Relaxed structures from a DFT study of P at the Σ7 (321)[-111] symmetric tilt grain boundary in fcc Ir

They can include metastable forms and reference structures, such as a clean host or a free molecule. Learned potentials proposed many of the starting structures, and made any amorphous part.

A periodic cell (143 Ir and 1 P atoms), relaxed in r2SCAN with the first 24 atoms held:
144
Lattice="8.8796 -4.1531 0 2.2199 8.3061 0 0 0 25.2326" pbc="T T T"
Ir 6.044 -2.515 0.535
Ir 3.824 1.638 0.535
Ir 1.605 5.791 0.535
Ir 3.997 -0.877 0.887
Ir 1.778 3.276 0.887
Ir 8.437 3.276 0.887
Ir 1.645 0.376 1.403
Ir 8.305 0.376 1.403
Ir 6.084 4.529 1.403
Ir 8.294 -2.226 1.959
Ir 6.074 1.927 1.959
Ir 3.854 6.08 1.959
Ir 4.964 -2.226 23.273
Ir 2.744 1.927 23.273
Ir 9.404 1.927 23.273
Ir 4.974 0.376 23.83
Ir 2.755 4.529 23.83
Ir 9.414 4.529 23.83
Ir 7.328 -0.877 24.346
Ir 5.107 3.276 24.346
Ir 2.888 7.429 24.346
Ir 0.495 1.638 24.697
Ir 7.154 1.638 24.697
Ir 4.934 5.791 24.697
Ir 6.113 -0.734 2.468
Ir 3.894 3.417 2.471
Ir 10.554 3.418 2.474
Ir 3.884 0.738 2.976
Ir 1.664 4.893 2.976
Ir 8.325 4.894 2.977
Ir 1.665 2.227 3.467
Ir 8.324 2.228 3.47
Ir 6.106 6.38 3.47
Ir 1.679 -0.435 4.005
Ir 8.34 -0.431 3.996
Ir 6.119 3.722 3.999
Ir 8.336 -3.1 4.505
Ir 6.117 1.049 4.504
Ir 3.897 5.204 4.5
Ir 6.126 -1.621 5.04
Ir 3.908 2.531 5.038
Ir 10.564 2.531 5.04
Ir 8.347 4.011 5.55
Ir 3.914 -0.13 5.56
Ir 1.688 4.008 5.552
Ir 8.339 1.346 6.031
Ir 1.675 1.351 6.027
Ir 6.116 5.502 6.03
Ir 8.358 -1.308 6.58
Ir 6.137 2.843 6.582
Ir 3.918 7.004 6.573
Ir 6.139 0.182 7.069
Ir 3.901 4.34 7.06
Ir 10.563 4.332 7.067
Ir 6.124 -2.496 7.568
Ir 3.904 1.66 7.571
Ir 1.688 5.811 7.573
Ir 3.917 -1.012 8.113
Ir 8.358 3.128 8.11
Ir 1.701 3.152 8.116
Ir 1.691 0.477 8.606
Ir 8.362 0.464 8.629
Ir 6.124 4.619 8.617
Ir 8.366 -2.193 9.14
Ir 6.149 1.958 9.147
Ir 3.94 6.121 9.125
Ir 6.15 -0.702 9.634
Ir 3.935 3.446 9.614
Ir 10.595 3.428 9.637
Ir 8.353 4.925 10.125
Ir 3.909 0.783 10.151
Ir 1.773 4.904 10.187
Ir 6.162 6.394 10.633
Ir 1.732 2.269 10.665
Ir 8.388 2.256 10.672
Ir 8.367 -0.355 11.21
Ir 1.708 -0.322 11.159
Ir 6.179 3.789 11.18
Ir 8.223 -3.253 11.71
Ir 5.992 0.887 11.73
Ir 6.178 -1.625 12.074
Ir 10.648 2.541 12.088
Ir 3.96 2.608 12.079
P 3.349 4.91 12.211
Ir 4.92 6.512 13.014
Ir 9.458 -1.64 13.158
Ir 7.25 2.519 13.153
Ir 2.645 0.849 13.471
Ir 9.295 0.895 13.523
Ir 7.083 5.047 13.504
Ir 4.957 -0.428 13.993
Ir 9.43 3.758 14.018
Ir 2.726 3.709 14.103
Ir 7.211 -1.948 14.572
Ir 4.983 2.2 14.562
Ir 2.747 6.358 14.61
Ir 0.542 0.717 15.078
Ir 7.166 0.72 15.072
Ir 4.961 4.872 15.095
Ir 2.747 -0.769 15.552
Ir 9.399 -0.76 15.603
Ir 7.185 3.408 15.586
Ir 4.969 -2.235 16.084
Ir 2.754 1.888 16.118
Ir 9.396 1.917 16.099
Ir 4.961 0.416 16.597
Ir 2.743 4.574 16.636
Ir 9.41 4.58 16.608
Ir 7.185 -1.057 17.123
Ir 4.971 3.088 17.122
Ir 2.749 7.246 17.131
Ir 0.526 1.618 17.659
Ir 7.179 1.621 17.655
Ir 4.965 5.769 17.658
Ir 2.747 0.124 18.158
Ir 9.406 0.145 18.168
Ir 7.189 4.298 18.163
Ir 4.979 -1.346 18.65
Ir 2.764 2.805 18.658
Ir 9.419 2.811 18.654
Ir 7.187 -2.839 19.194
Ir 4.967 1.31 19.192
Ir 2.747 5.467 19.202
Ir 0.54 -0.175 19.684
Ir 7.199 -0.172 19.68
Ir 4.982 3.978 19.684
Ir 9.423 -1.651 20.189
Ir 7.205 2.503 20.187
Ir 4.985 6.654 20.19
Ir 2.758 1.021 20.721
Ir 9.419 1.028 20.728
Ir 7.199 5.182 20.726
Ir 4.987 -0.452 21.235
Ir 2.767 3.699 21.234
Ir 9.426 3.702 21.235
Ir 7.197 -1.943 21.758
Ir 4.976 2.209 21.757
Ir 2.757 6.363 21.765
Ir 0.539 0.727 22.258
Ir 7.198 0.728 22.257
Ir 4.977 4.88 22.257
Ir 2.773 -0.747 22.76
Ir 9.433 -0.746 22.758
Ir 7.213 3.407 22.758

A periodic cell (144 Ir and 1 P atoms), relaxed in r2SCAN with the first 24 atoms held:
145
Lattice="8.8796 -4.1531 0 2.2199 8.3061 0 0 0 25.2326" pbc="T T T"
Ir 6.044 -2.515 0.535
Ir 3.824 1.638 0.535
Ir 1.605 5.791 0.535
Ir 3.997 -0.877 0.887
Ir 1.778 3.276 0.887
Ir 8.437 3.276 0.887
Ir 1.645 0.376 1.403
Ir 8.305 0.376 1.403
Ir 6.084 4.529 1.403
Ir 8.294 -2.226 1.959
Ir 6.074 1.927 1.959
Ir 3.854 6.08 1.959
Ir 4.964 -2.226 23.273
Ir 2.744 1.927 23.273
Ir 9.404 1.927 23.273
Ir 4.974 0.376 23.83
Ir 2.755 4.529 23.83
Ir 9.414 4.529 23.83
Ir 7.328 -0.877 24.346
Ir 5.107 3.276 24.346
Ir 2.888 7.429 24.346
Ir 0.495 1.638 24.697
Ir 7.154 1.638 24.697
Ir 4.934 5.791 24.697
Ir 6.112 -0.737 2.463
Ir 3.892 3.414 2.462
Ir 10.552 3.416 2.46
Ir 3.88 0.734 2.968
Ir 1.662 4.884 2.968
Ir 8.32 4.89 2.971
Ir 1.66 2.22 3.461
Ir 8.318 2.223 3.456
Ir 6.101 6.373 3.459
Ir 1.674 -0.437 3.976
Ir 8.333 -0.437 3.985
Ir 6.113 3.713 3.985
Ir 8.329 -3.107 4.493
Ir 6.108 1.041 4.493
Ir 3.89 5.195 4.492
Ir 6.119 -1.629 5.029
Ir 3.9 2.519 5.026
Ir 10.556 2.529 5
Ir 3.896 -0.158 5.528
Ir 1.679 3.995 5.529
Ir 8.338 4.001 5.532
Ir 1.667 1.331 6.017
Ir 8.325 1.339 6.012
Ir 6.109 5.485 6.014
Ir 3.907 6.978 6.548
Ir 8.346 -1.32 6.56
Ir 6.126 2.83 6.563
Ir 6.116 0.169 7.046
Ir 3.894 4.317 7.042
Ir 10.553 4.325 7.047
Ir 3.893 1.636 7.546
Ir 1.671 5.816 7.5
Ir 6.114 -2.508 7.551
Ir 3.902 -1.035 8.085
Ir 1.693 3.12 8.072
Ir 8.342 3.127 8.088
Ir 1.686 0.444 8.581
Ir 8.337 0.464 8.577
Ir 6.121 4.604 8.593
Ir 8.352 -2.214 9.114
Ir 6.133 1.942 9.122
Ir 3.914 6.1 9.082
Ir 6.125 -0.726 9.603
Ir 3.939 3.398 9.589
Ir 10.561 3.429 9.603
Ir 1.662 4.936 10.044
Ir 3.907 0.739 10.119
Ir 8.334 4.91 10.119
Ir 6.155 6.398 10.646
Ir 1.703 2.207 10.669
Ir 8.34 2.257 10.659
Ir 1.717 -0.385 11.198
Ir 8.316 -0.386 11.165
Ir 6.171 3.794 11.202
Ir 3.878 5.122 11.605
Ir 8.214 -3.257 11.681
Ir 6.036 0.888 11.697
Ir 6.175 -1.63 12.072
Ir 4.02 2.498 12.065
Ir 10.612 2.579 12.069
P 1.846 4.071 12.132
Ir 9.433 -1.716 13.2
Ir 7.262 2.52 13.173
Ir 5.075 6.677 13.172
Ir 2.705 0.89 13.549
Ir 7.127 5.053 13.543
Ir 9.336 0.974 13.624
Ir 5.034 -0.391 14.038
Ir 9.457 3.752 14.041
Ir 2.862 3.695 14.14
Ir 7.215 -1.935 14.605
Ir 5.016 2.209 14.59
Ir 2.804 6.386 14.596
Ir 0.552 0.719 15.136
Ir 7.203 0.73 15.125
Ir 4.998 4.899 15.116
Ir 2.782 -0.751 15.624
Ir 7.218 3.411 15.619
Ir 9.411 -0.766 15.664
Ir 4.992 -2.228 16.122
Ir 2.767 1.907 16.139
Ir 9.438 1.93 16.137
Ir 4.985 0.437 16.649
Ir 9.426 4.588 16.642
Ir 2.766 4.594 16.651
Ir 7.209 -1.045 17.149
Ir 4.996 3.108 17.146
Ir 2.777 7.252 17.159
Ir 0.545 1.624 17.693
Ir 7.204 1.634 17.684
Ir 4.986 5.784 17.689
Ir 2.769 0.149 18.196
Ir 9.429 0.157 18.192
Ir 7.209 4.308 18.187
Ir 4.998 -1.335 18.675
Ir 2.782 2.818 18.675
Ir 9.44 2.821 18.68
Ir 7.203 -2.832 19.218
Ir 4.985 1.323 19.216
Ir 2.765 5.473 19.228
Ir 0.556 -0.169 19.704
Ir 7.215 -0.164 19.701
Ir 4.996 3.988 19.7
Ir 9.437 -1.642 20.209
Ir 7.217 2.512 20.207
Ir 4.994 6.661 20.215
Ir 2.771 1.034 20.741
Ir 9.43 1.034 20.742
Ir 7.21 5.187 20.741
Ir 4.996 -0.446 21.247
Ir 2.776 3.705 21.25
Ir 9.435 3.707 21.252
Ir 7.205 -1.938 21.771
Ir 4.985 2.214 21.772
Ir 2.764 6.367 21.78
Ir 0.545 0.731 22.264
Ir 7.205 0.732 22.264
Ir 4.984 4.882 22.266
Ir 2.778 -0.742 22.771
Ir 9.438 -0.742 22.77
Ir 7.216 3.412 22.771

A periodic cell (143 Ir and 1 P atoms), relaxed in r2SCAN with the first 24 atoms held:
144
Lattice="8.8796 -4.1531 0 2.2199 8.3061 0 0 0 25.2326" pbc="T T T"
Ir 6.044 -2.515 0.535
Ir 3.824 1.638 0.535
Ir 1.605 5.791 0.535
Ir 3.997 -0.877 0.887
Ir 1.778 3.276 0.887
Ir 8.437 3.276 0.887
Ir 1.645 0.376 1.403
Ir 8.305 0.376 1.403
Ir 6.084 4.529 1.403
Ir 8.294 -2.226 1.959
Ir 6.074 1.927 1.959
Ir 3.854 6.08 1.959
Ir 4.964 -2.226 23.273
Ir 2.744 1.927 23.273
Ir 9.404 1.927 23.273
Ir 4.974 0.376 23.83
Ir 2.755 4.529 23.83
Ir 9.414 4.529 23.83
Ir 7.328 -0.877 24.346
Ir 5.107 3.276 24.346
Ir 2.888 7.429 24.346
Ir 0.495 1.638 24.697
Ir 7.154 1.638 24.697
Ir 4.934 5.791 24.697
Ir 6.103 -0.737 2.472
Ir 3.885 3.414 2.474
Ir 10.544 3.418 2.466
Ir 3.87 0.737 2.976
Ir 1.652 4.89 2.975
Ir 8.312 4.89 2.976
Ir 1.649 2.219 3.47
Ir 8.308 2.224 3.472
Ir 6.088 6.378 3.475
Ir 1.659 -0.442 4.002
Ir 8.317 -0.434 3.989
Ir 6.098 3.721 4.002
Ir 8.314 -3.11 4.514
Ir 6.091 1.047 4.506
Ir 3.875 5.198 4.504
Ir 6.096 -1.625 5.043
Ir 3.878 2.526 5.043
Ir 10.538 2.523 5.027
Ir 1.657 4.001 5.54
Ir 8.312 4.003 5.548
Ir 3.87 -0.139 5.562
Ir 1.648 1.346 6.043
Ir 8.301 1.338 6.031
Ir 6.082 5.498 6.045
Ir 8.313 -1.321 6.564
Ir 6.099 2.839 6.585
Ir 3.878 6.99 6.589
Ir 6.075 0.174 7.064
Ir 3.867 4.332 7.068
Ir 10.526 4.323 7.054
Ir 1.638 5.8 7.548
Ir 6.082 -2.503 7.573
Ir 3.858 1.655 7.582
Ir 3.869 -1.026 8.126
Ir 1.649 3.129 8.1
Ir 8.305 3.121 8.109
Ir 1.644 0.454 8.623
Ir 8.277 0.455 8.599
Ir 6.075 4.603 8.64
Ir 8.319 -2.204 9.131
Ir 6.069 1.949 9.145
Ir 3.878 6.09 9.195
Ir 6.105 -0.705 9.645
Ir 10.545 3.419 9.601
Ir 3.863 3.461 9.666
Ir 1.611 4.875 10.031
Ir 8.317 4.909 10.129
Ir 3.852 0.776 10.175
Ir 1.68 2.241 10.675
Ir 8.33 2.246 10.685
Ir 6.145 6.379 10.655
Ir 1.71 -0.383 11.207
Ir 8.34 -0.382 11.211
Ir 6.099 3.795 11.223
Ir 8.245 -3.247 11.666
Ir 5.963 0.894 11.749
P 10.175 2.788 12.008
Ir 6.172 -1.629 12.076
Ir 3.911 2.642 12.094
Ir 3.006 5.421 12.086
Ir 5.098 6.607 13.094
Ir 9.528 -1.643 13.157
Ir 7.286 2.526 13.159
Ir 2.682 0.827 13.465
Ir 9.429 0.941 13.456
Ir 7.146 5.038 13.525
Ir 5.043 -0.391 14.03
Ir 9.521 3.727 14.001
Ir 2.814 3.717 14.109
Ir 7.276 -1.943 14.558
Ir 5.051 2.22 14.559
Ir 2.848 6.342 14.601
Ir 0.592 0.713 15.076
Ir 7.262 0.732 15.072
Ir 5.037 4.878 15.092
Ir 9.463 -0.754 15.597
Ir 2.818 -0.749 15.587
Ir 7.247 3.405 15.604
Ir 5.035 -2.232 16.092
Ir 2.814 1.913 16.099
Ir 9.477 1.923 16.094
Ir 5.019 0.432 16.611
Ir 2.802 4.581 16.64
Ir 9.461 4.59 16.619
Ir 7.24 -1.046 17.112
Ir 5.027 3.099 17.123
Ir 2.802 7.26 17.134
Ir 0.575 1.629 17.655
Ir 7.237 1.628 17.653
Ir 5.013 5.782 17.665
Ir 2.792 0.14 18.167
Ir 9.451 0.152 18.171
Ir 7.233 4.307 18.172
Ir 9.464 2.817 18.648
Ir 5.024 -1.335 18.653
Ir 2.805 2.816 18.652
Ir 7.225 -2.832 19.2
Ir 5.006 1.32 19.199
Ir 2.786 5.478 19.207
Ir 0.575 -0.159 19.691
Ir 7.235 -0.167 19.68
Ir 5.016 3.987 19.684
Ir 9.455 -1.643 20.189
Ir 7.235 2.509 20.188
Ir 5.014 6.662 20.196
Ir 2.787 1.031 20.726
Ir 9.446 1.034 20.728
Ir 7.224 5.187 20.728
Ir 5.008 -0.447 21.236
Ir 2.789 3.702 21.234
Ir 9.447 3.705 21.234
Ir 7.214 -1.94 21.758
Ir 4.994 2.214 21.762
Ir 2.774 6.367 21.769
Ir 0.554 0.731 22.257
Ir 7.214 0.731 22.255
Ir 4.992 4.884 22.256
Ir 2.783 -0.742 22.764
Ir 9.443 -0.744 22.758
Ir 7.223 3.41 22.759

A periodic cell (143 Ir and 1 P atoms), relaxed in r2SCAN with the first 24 atoms held:
144
Lattice="8.8796 -4.1531 0 2.2199 8.3061 0 0 0 25.2326" pbc="T T T"
Ir 6.044 -2.515 0.535
Ir 3.824 1.638 0.535
Ir 1.605 5.791 0.535
Ir 3.997 -0.877 0.887
Ir 1.778 3.276 0.887
Ir 8.437 3.276 0.887
Ir 1.645 0.376 1.403
Ir 8.305 0.376 1.403
Ir 6.084 4.529 1.403
Ir 8.294 -2.226 1.959
Ir 6.074 1.927 1.959
Ir 3.854 6.08 1.959
Ir 4.964 -2.226 23.273
Ir 2.744 1.927 23.273
Ir 9.404 1.927 23.273
Ir 4.974 0.376 23.83
Ir 2.755 4.529 23.83
Ir 9.414 4.529 23.83
Ir 7.328 -0.877 24.346
Ir 5.107 3.276 24.346
Ir 2.888 7.429 24.346
Ir 0.495 1.638 24.697
Ir 7.154 1.638 24.697
Ir 4.934 5.791 24.697
Ir 6.109 -0.743 2.469
Ir 3.888 3.411 2.47
Ir 10.549 3.407 2.47
Ir 3.878 0.731 2.975
Ir 1.66 4.881 2.975
Ir 8.317 4.881 2.974
Ir 1.656 2.214 3.469
Ir 8.316 2.208 3.476
Ir 6.096 6.367 3.468
Ir 1.668 -0.449 3.993
Ir 8.329 -0.448 3.99
Ir 6.107 3.707 3.991
Ir 8.324 -3.12 4.495
Ir 6.1 1.031 4.501
Ir 3.883 5.184 4.504
Ir 6.112 -1.645 5.038
Ir 3.893 2.51 5.041
Ir 10.557 2.515 5.039
Ir 3.889 -0.168 5.542
Ir 1.672 3.984 5.546
Ir 8.329 3.984 5.536
Ir 1.658 1.318 6.029
Ir 8.321 1.319 6.022
Ir 6.098 5.47 6.026
Ir 8.338 -1.344 6.571
Ir 6.12 2.815 6.576
Ir 3.911 6.964 6.584
Ir 6.105 0.15 7.059
Ir 3.888 4.301 7.066
Ir 10.546 4.292 7.052
Ir 6.109 -2.528 7.557
Ir 3.881 1.625 7.567
Ir 1.665 5.781 7.564
Ir 3.89 -1.058 8.101
Ir 1.66 3.096 8.114
Ir 8.341 3.1 8.095
Ir 1.672 0.426 8.611
Ir 8.308 0.412 8.579
Ir 6.119 4.585 8.615
Ir 8.337 -2.238 9.126
Ir 6.116 1.911 9.127
Ir 3.913 6.074 9.151
Ir 6.113 -0.758 9.603
Ir 3.9 3.408 9.638
Ir 10.568 3.405 9.615
Ir 3.894 0.722 10.14
Ir 1.661 4.84 10.134
Ir 8.349 4.898 10.13
Ir 1.7 2.183 10.653
Ir 8.296 2.205 10.659
Ir 6.167 6.372 10.684
Ir 1.701 -0.397 11.204
Ir 6.14 3.765 11.2
Ir 8.231 -3.301 11.694
P 8.899 0.194 11.659
Ir 6.047 0.882 11.681
Ir 3.79 5.01 11.737
Ir 6.292 -1.627 12.046
Ir 3.995 2.495 12.083
Ir 10.629 2.521 12.063
Ir 9.408 -1.553 13.082
Ir 7.27 2.534 13.17
Ir 5.061 6.681 13.15
Ir 2.647 0.906 13.495
Ir 7.148 5.095 13.508
Ir 9.421 1.02 13.709
Ir 5.039 -0.368 13.977
Ir 2.805 3.751 14.02
Ir 9.474 3.773 14.02
Ir 7.22 -1.906 14.592
Ir 5.028 2.236 14.579
Ir 2.812 6.398 14.576
Ir 0.546 0.764 15.089
Ir 7.214 0.765 15.122
Ir 4.995 4.909 15.088
Ir 2.788 -0.712 15.587
Ir 9.439 -0.745 15.611
Ir 7.218 3.444 15.59
Ir 4.996 -2.201 16.096
Ir 2.779 1.943 16.09
Ir 9.434 1.973 16.18
Ir 4.992 0.461 16.619
Ir 2.777 4.606 16.619
Ir 9.428 4.617 16.626
Ir 7.216 -1.026 17.132
Ir 4.998 3.129 17.125
Ir 2.783 7.287 17.126
Ir 0.549 1.643 17.669
Ir 7.208 1.658 17.677
Ir 4.988 5.805 17.66
Ir 2.772 0.17 18.171
Ir 9.431 0.167 18.174
Ir 7.207 4.33 18.176
Ir 5.002 -1.316 18.654
Ir 2.784 2.834 18.654
Ir 9.445 2.845 18.686
Ir 7.206 -2.815 19.205
Ir 4.986 1.338 19.2
Ir 2.767 5.493 19.198
Ir 0.56 -0.154 19.694
Ir 7.217 -0.151 19.691
Ir 4.997 4.005 19.685
Ir 9.441 -1.63 20.196
Ir 7.219 2.528 20.198
Ir 5.001 6.677 20.193
Ir 2.771 1.045 20.731
Ir 9.433 1.043 20.733
Ir 7.211 5.199 20.732
Ir 4.996 -0.436 21.237
Ir 2.778 3.714 21.236
Ir 9.437 3.718 21.247
Ir 7.206 -1.929 21.764
Ir 4.986 2.223 21.761
Ir 2.767 6.373 21.766
Ir 0.547 0.736 22.26
Ir 7.206 0.737 22.259
Ir 4.986 4.89 22.258
Ir 2.779 -0.738 22.763
Ir 9.439 -0.739 22.764
Ir 7.218 3.416 22.765

A periodic cell (143 Ir and 1 P atoms), relaxed in r2SCAN with the first 24 atoms held:
144
Lattice="8.8796 -4.1531 0 2.2199 8.3061 0 0 0 25.2326" pbc="T T T"
Ir 6.044 -2.515 0.535
Ir 3.824 1.638 0.535
Ir 1.605 5.791 0.535
Ir 3.997 -0.877 0.887
Ir 1.778 3.276 0.887
Ir 8.437 3.276 0.887
Ir 1.645 0.376 1.403
Ir 8.305 0.376 1.403
Ir 6.084 4.529 1.403
Ir 8.294 -2.226 1.959
Ir 6.074 1.927 1.959
Ir 3.854 6.08 1.959
Ir 4.964 -2.226 23.273
Ir 2.744 1.927 23.273
Ir 9.404 1.927 23.273
Ir 4.974 0.376 23.83
Ir 2.755 4.529 23.83
Ir 9.414 4.529 23.83
Ir 7.328 -0.877 24.346
Ir 5.107 3.276 24.346
Ir 2.888 7.429 24.346
Ir 0.495 1.638 24.697
Ir 7.154 1.638 24.697
Ir 4.934 5.791 24.697
Ir 6.109 -0.74 2.466
Ir 3.89 3.413 2.466
Ir 10.549 3.413 2.465
Ir 3.876 0.732 2.971
Ir 1.658 4.882 2.978
Ir 8.317 4.884 2.972
Ir 1.654 2.217 3.46
Ir 8.317 2.215 3.467
Ir 6.098 6.371 3.465
Ir 1.669 -0.441 3.986
Ir 8.327 -0.446 3.993
Ir 6.108 3.708 3.99
Ir 8.325 -3.117 4.501
Ir 6.102 1.035 4.502
Ir 3.887 5.198 4.507
Ir 6.113 -1.64 5.034
Ir 3.89 2.513 5.029
Ir 10.553 2.516 5.031
Ir 3.891 -0.159 5.541
Ir 1.672 3.992 5.532
Ir 8.33 3.987 5.536
Ir 1.655 1.329 6.023
Ir 8.318 1.322 6.026
Ir 6.116 5.484 6.026
Ir 8.343 -1.331 6.573
Ir 6.113 2.819 6.572
Ir 3.897 6.969 6.558
Ir 3.884 4.301 7.045
Ir 6.108 0.154 7.059
Ir 10.546 4.316 7.052
Ir 6.094 -2.529 7.563
Ir 3.865 1.647 7.564
Ir 1.665 5.78 7.558
Ir 3.896 -1.025 8.108
Ir 1.678 3.103 8.112
Ir 8.329 3.107 8.091
Ir 8.35 0.422 8.614
Ir 1.659 0.458 8.575
Ir 6.115 4.599 8.604
Ir 8.354 -2.227 9.132
Ir 6.112 1.926 9.138
Ir 3.896 6.066 9.079
Ir 6.135 -0.747 9.626
Ir 3.912 3.44 9.608
Ir 10.544 3.424 9.609
Ir 3.886 0.773 10.092
Ir 1.671 4.887 10.11
Ir 8.339 4.902 10.123
Ir 8.351 2.219 10.649
Ir 6.127 6.387 10.655
Ir 1.636 -0.5 11.087
Ir 8.372 -0.387 11.184
Ir 6.173 3.807 11.19
P 2.079 1.625 11.611
Ir 8.175 -3.308 11.726
Ir 6.052 0.875 11.693
Ir 3.786 5.047 11.691
Ir 6.175 -1.64 12.066
Ir 4.081 2.548 12.111
Ir 10.591 2.492 12.071
Ir 9.48 -1.628 13.141
Ir 7.269 2.523 13.157
Ir 5.07 6.704 13.161
Ir 9.319 0.89 13.52
Ir 7.123 5.048 13.518
Ir 2.798 0.979 13.709
Ir 5.042 -0.388 14.023
Ir 2.812 3.789 14.014
Ir 9.466 3.759 14.036
Ir 7.23 -1.941 14.579
Ir 5.037 2.233 14.597
Ir 2.811 6.389 14.569
Ir 0.553 0.738 15.12
Ir 7.218 0.744 15.105
Ir 4.998 4.905 15.094
Ir 2.775 -0.763 15.632
Ir 9.437 -0.736 15.595
Ir 7.232 3.425 15.603
Ir 5.001 -2.221 16.109
Ir 9.445 1.937 16.102
Ir 2.773 1.948 16.159
Ir 4.998 0.443 16.634
Ir 2.773 4.601 16.625
Ir 9.441 4.602 16.634
Ir 7.216 -1.038 17.127
Ir 5.003 3.121 17.135
Ir 2.782 7.266 17.131
Ir 0.552 1.644 17.679
Ir 7.213 1.639 17.67
Ir 4.993 5.78 17.684
Ir 2.774 0.161 18.188
Ir 9.432 0.162 18.173
Ir 7.215 4.312 18.178
Ir 5.006 -1.33 18.663
Ir 2.786 2.832 18.674
Ir 9.447 2.824 18.66
Ir 7.209 -2.825 19.208
Ir 4.992 1.329 19.207
Ir 2.768 5.479 19.207
Ir 0.559 -0.161 19.693
Ir 7.221 -0.159 19.69
Ir 5 3.99 19.698
Ir 9.442 -1.635 20.201
Ir 7.222 2.516 20.199
Ir 5.002 6.668 20.2
Ir 2.775 1.039 20.735
Ir 9.432 1.038 20.734
Ir 7.213 5.19 20.735
Ir 4.998 -0.444 21.24
Ir 9.438 3.709 21.24
Ir 2.778 3.712 21.251
Ir 7.207 -1.935 21.765
Ir 4.987 2.217 21.767
Ir 2.766 6.371 21.765
Ir 0.547 0.733 22.26
Ir 7.205 0.732 22.261
Ir 4.986 4.886 22.263
Ir 2.779 -0.741 22.765
Ir 9.439 -0.74 22.767
Ir 7.219 3.413 22.766

A periodic cell (143 Ir and 1 P atoms), relaxed in r2SCAN with the first 24 atoms held:
144
Lattice="8.8796 -4.1531 0 2.2199 8.3061 0 0 0 25.2326" pbc="T T T"
Ir 6.044 -2.515 0.535
Ir 3.824 1.638 0.535
Ir 1.605 5.791 0.535
Ir 3.997 -0.877 0.887
Ir 1.778 3.276 0.887
Ir 8.437 3.276 0.887
Ir 1.645 0.376 1.403
Ir 8.305 0.376 1.403
Ir 6.084 4.529 1.403
Ir 8.294 -2.226 1.959
Ir 6.074 1.927 1.959
Ir 3.854 6.08 1.959
Ir 4.964 -2.226 23.273
Ir 2.744 1.927 23.273
Ir 9.404 1.927 23.273
Ir 4.974 0.376 23.83
Ir 2.755 4.529 23.83
Ir 9.414 4.529 23.83
Ir 7.328 -0.877 24.346
Ir 5.107 3.276 24.346
Ir 2.888 7.429 24.346
Ir 0.495 1.638 24.697
Ir 7.154 1.638 24.697
Ir 4.934 5.791 24.697
Ir 6.112 -0.738 2.465
Ir 3.891 3.415 2.469
Ir 10.552 3.41 2.482
Ir 3.881 0.732 2.973
Ir 1.661 4.885 2.972
Ir 8.317 4.888 2.973
Ir 1.66 2.22 3.463
Ir 8.317 2.218 3.463
Ir 6.101 6.371 3.469
Ir 1.679 -0.429 3.997
Ir 8.337 -0.441 3.996
Ir 6.114 3.71 3.993
Ir 8.332 -3.11 4.5
Ir 6.108 1.038 4.498
Ir 3.89 5.193 4.504
Ir 6.122 -1.638 5.032
Ir 3.898 2.518 5.037
Ir 10.562 2.518 5.03
Ir 3.913 -0.162 5.543
Ir 1.677 3.996 5.548
Ir 8.343 3.989 5.543
Ir 1.669 1.331 6.035
Ir 8.329 1.33 6.025
Ir 6.11 5.476 6.026
Ir 8.355 -1.318 6.568
Ir 6.127 2.819 6.574
Ir 3.906 6.971 6.566
Ir 6.115 0.15 7.064
Ir 3.881 4.316 7.063
Ir 10.561 4.316 7.06
Ir 6.124 -2.513 7.561
Ir 3.889 1.628 7.554
Ir 1.673 5.788 7.58
Ir 3.895 -1.046 8.095
Ir 8.359 3.107 8.104
Ir 1.696 3.15 8.125
Ir 1.687 0.442 8.593
Ir 8.362 0.457 8.611
Ir 6.125 4.594 8.604
Ir 8.368 -2.202 9.122
Ir 6.137 1.932 9.133
Ir 3.886 6.074 9.106
Ir 6.137 -0.725 9.616
Ir 3.936 3.399 9.594
Ir 10.567 3.39 9.61
Ir 3.905 0.728 10.118
Ir 8.347 4.908 10.118
Ir 8.366 2.258 10.64
Ir 1.724 2.245 10.663
Ir 6.152 6.379 10.66
Ir 8.373 -0.34 11.149
Ir 1.692 -0.407 11.164
Ir 6.172 3.792 11.191
Ir 3.824 5.074 11.591
Ir 8.214 -3.276 11.694
Ir 6.026 0.862 11.704
P 1.714 4.257 11.85
Ir 4.026 2.487 12.046
Ir 10.611 2.539 12.043
Ir 6.201 -1.64 12.072
Ir 5.051 6.681 13.146
Ir 9.448 -1.698 13.178
Ir 7.252 2.519 13.154
Ir 2.688 0.894 13.516
Ir 7.11 5.056 13.514
Ir 9.311 0.956 13.602
Ir 5.019 -0.393 14.02
Ir 2.817 3.743 14.009
Ir 9.452 3.744 14.009
Ir 7.218 -1.941 14.585
Ir 4.996 2.221 14.572
Ir 2.799 6.381 14.583
Ir 0.54 0.723 15.107
Ir 7.183 0.735 15.102
Ir 4.977 4.896 15.088
Ir 9.406 -0.758 15.629
Ir 2.77 -0.745 15.6
Ir 7.203 3.42 15.593
Ir 4.984 -2.225 16.1
Ir 2.761 1.928 16.098
Ir 9.428 1.93 16.116
Ir 4.971 0.442 16.627
Ir 2.756 4.588 16.617
Ir 9.417 4.587 16.622
Ir 7.2 -1.043 17.13
Ir 4.986 3.114 17.125
Ir 2.766 7.258 17.137
Ir 0.536 1.63 17.671
Ir 7.195 1.636 17.666
Ir 4.977 5.787 17.667
Ir 2.758 0.155 18.172
Ir 9.421 0.155 18.175
Ir 7.2 4.309 18.17
Ir 4.992 -1.333 18.657
Ir 2.774 2.82 18.655
Ir 9.433 2.821 18.664
Ir 7.196 -2.83 19.203
Ir 4.977 1.325 19.2
Ir 2.758 5.474 19.205
Ir 0.55 -0.166 19.69
Ir 7.208 -0.163 19.688
Ir 4.99 3.99 19.687
Ir 9.432 -1.641 20.195
Ir 7.212 2.513 20.194
Ir 4.991 6.664 20.196
Ir 2.766 1.035 20.729
Ir 9.426 1.035 20.733
Ir 7.206 5.188 20.729
Ir 4.992 -0.445 21.238
Ir 2.772 3.705 21.239
Ir 9.431 3.708 21.242
Ir 7.202 -1.937 21.762
Ir 4.982 2.215 21.763
Ir 2.761 6.367 21.766
Ir 0.543 0.732 22.259
Ir 7.203 0.732 22.259
Ir 4.983 4.884 22.259
Ir 2.775 -0.743 22.762
Ir 9.436 -0.743 22.763
Ir 7.214 3.411 22.763
